Relaxed surfaces of Li3As4O12 (P-1)

Miller indices refer to the conventional cell with roughly a = 4.8 Å, b = 4.8 Å, c = 18.4 Å, alpha = 89.4°, beta = 91.2°, gamma = 120.0°. A slab's termination, or an adsorbate's site, needn't be the most stable one. Unless it was free, the lattice is the bulk crystal's, which may come from another functional.

A (001) slab (8 As, 6 Li and 24 O atoms), relaxed in r2SCAN+rVV10:
38
Lattice="4.8211 0 0 2.4015 4.2104 0 0 0 30.748" pbc="T T F"
O 2.9 0.518 7.368
O 5.548 2.101 7.368
O 3.164 3.193 7.366
As 2.264 1.932 8.284
As 4.673 3.345 8.371
O 1.637 0.559 9.396
O 3.757 2.086 9.403
O 6.211 3.172 9.4
Li 4.669 0.537 10.213
Li 2.275 1.971 11.158
O 3.2 0.415 12.01
O 5.299 1.938 12.015
O 3.133 3.558 12.012
As 4.676 3.371 12.959
As 4.683 0.572 13.117
O 1.404 0.382 14.068
O 4.063 2.005 14.065
O 6.158 3.529 14.069
Li 2.263 1.971 14.918
Li 4.68 3.395 15.83
O 3.137 0.774 16.68
O 5.607 1.838 16.679
O 2.881 3.362 16.683
As 4.68 0.584 17.631
As 2.267 1.996 17.789
O 1.341 0.741 18.738
O 3.81 1.808 18.736
O 6.466 3.428 18.733
Li 4.668 3.396 19.59
Li 4.694 0.62 20.535
O 5.554 2.195 21.347
O 3.186 3.28 21.345
O 2.905 0.598 21.352
As 2.271 2.022 22.377
As 4.679 3.434 22.464
O 1.642 0.638 23.38
O 3.779 2.174 23.382
O 6.217 3.266 23.38

A (001) slab (16 As, 12 Li and 48 O atoms), relaxed in r2SCAN+rVV10 with the first 40 atoms held:
76
Lattice="4.8211 0 0 2.4015 4.2104 0 0 0 48.7626" pbc="T T F"
Li 2.259 1.969 14.917
Li 4.684 3.398 15.831
O 3.141 0.777 16.681
O 5.613 1.841 16.679
O 2.887 3.365 16.685
As 4.684 0.588 17.63
As 2.273 1.999 17.789
O 1.344 0.748 18.744
O 3.816 1.808 18.737
O 6.47 3.432 18.732
Li 4.68 3.405 19.589
Li 4.678 0.532 20.514
O 2.894 0.444 21.315
O 3.13 3.155 21.29
O 5.556 2.2 21.426
As 2.285 1.825 22.265
As 4.532 3.338 22.471
O 1.509 0.577 23.259
O 3.663 2.08 23.342
O 6.017 3.207 23.718
O 5.608 2.738 25.045
O 3.14 3.864 25.42
O 2.894 1.157 25.503
As 2.271 2.607 26.292
As 4.519 4.12 26.497
O 6.068 3.745 27.336
O 1.508 1.291 27.447
O 3.674 2.79 27.472
Li 4.546 1.203 28.249
Li 2.124 2.54 29.174
O 3.059 0.987 30.019
O 5.154 2.513 30.03
O 2.988 4.137 30.025
As 4.53 3.946 30.973
As 4.539 1.146 31.133
O 1.261 0.958 32.082
O 3.916 2.58 32.078
O 6.012 4.104 32.083
Li 2.119 2.547 32.932
Li 4.545 3.976 33.845
O 2.882 0.513 7.379
O 5.529 2.096 7.378
O 3.147 3.188 7.376
As 2.246 1.927 8.292
As 4.655 3.34 8.381
O 1.62 0.554 9.407
O 3.739 2.082 9.415
O 6.193 3.167 9.411
Li 4.652 0.533 10.209
Li 2.268 1.967 11.156
O 3.194 0.413 12.026
O 5.294 1.935 12.031
O 3.126 3.554 12.029
As 4.67 3.368 12.971
As 4.678 0.569 13.128
O 1.399 0.379 14.083
O 4.058 2.002 14.081
O 6.151 3.527 14.085
O 3.004 1.356 34.68
O 5.473 2.418 34.677
O 2.745 3.943 34.682
As 4.545 1.165 35.634
As 2.133 2.577 35.791
O 1.208 1.322 36.737
O 3.677 2.391 36.734
O 6.331 4.01 36.732
Li 4.536 3.978 37.606
Li 4.571 1.202 38.554
O 3.065 3.863 39.348
O 2.782 1.18 39.356
O 5.432 2.778 39.352
As 2.149 2.605 40.381
As 4.558 4.018 40.471
O 1.52 1.221 41.384
O 3.657 2.757 41.386
O 6.096 3.849 41.385
